Relaxed surfaces of Fe4As4LiMg (P4mm)

Miller indices refer to the conventional cell with roughly a = 3.9 Å, c = 12.1 Å. A slab's termination, or an adsorbate's site, needn't be the most stable one. Unless it was free, the lattice is the bulk crystal's, which may come from another functional.

A (001) slab with CO2H added as an adsorbate (As8CFe8HLi2Mg2O2), relaxed in RPBE with the first 12 atoms held:
24
Lattice="5.3611 0 0 0 5.5727 0 0 0 23.2463" pbc="T T F"
As 2.681 0 5.895
As 0 2.786 5.895
Fe 1.34 1.393 7.27
Fe 4.021 1.393 7.27
Fe 1.34 4.18 7.27
Fe 4.021 4.18 7.27
As 0 0 8.72
As 2.681 2.786 8.72
Li 2.681 0 9.267
Li 0 2.786 9.267
Mg 0 0 11.41
Mg 2.681 2.786 11.41
As 2.676 0 12.014
As 0.004 2.786 12.055
Fe 1.36 1.39 13.534
Fe 3.998 1.391 13.514
Fe 1.362 4.181 13.533
Fe 3.997 4.18 13.514
As 2.691 2.785 14.929
As 5.34 5.571 14.895
C 5.07 5.571 16.963
H 1.636 0.003 17.218
O 3.948 5.57 17.41
O 0.804 0.003 17.735

A (001) slab with CO2H added as an adsorbate (As8CFe8HLi2Mg2O2, net moment 1.3 μB), relaxed in RPBE with the first 12 atoms held:
24
Lattice="5.3611 0 0 0 5.5727 0 0 0 23.2463" pbc="T T F"
As 2.681 0 5.895
As 0 2.786 5.895
Fe 1.34 1.393 7.27
Fe 4.021 1.393 7.27
Fe 1.34 4.18 7.27
Fe 4.021 4.18 7.27
As 0 0 8.72
As 2.681 2.786 8.72
Li 2.681 0 9.267
Li 0 2.786 9.267
Mg 0 0 11.41
Mg 2.681 2.786 11.41
As 0.002 2.774 12.035
As 2.679 5.566 12.014
Fe 1.384 1.406 13.535
Fe 3.98 1.405 13.528
Fe 1.339 4.189 13.472
Fe 4.027 4.191 13.459
As 2.693 2.891 14.89
As 5.349 5.542 14.852
O 5.099 5.105 16.728
O 1.14 1.189 17.48
C 0.377 0.257 17.66
H 0.105 5.444 18.666
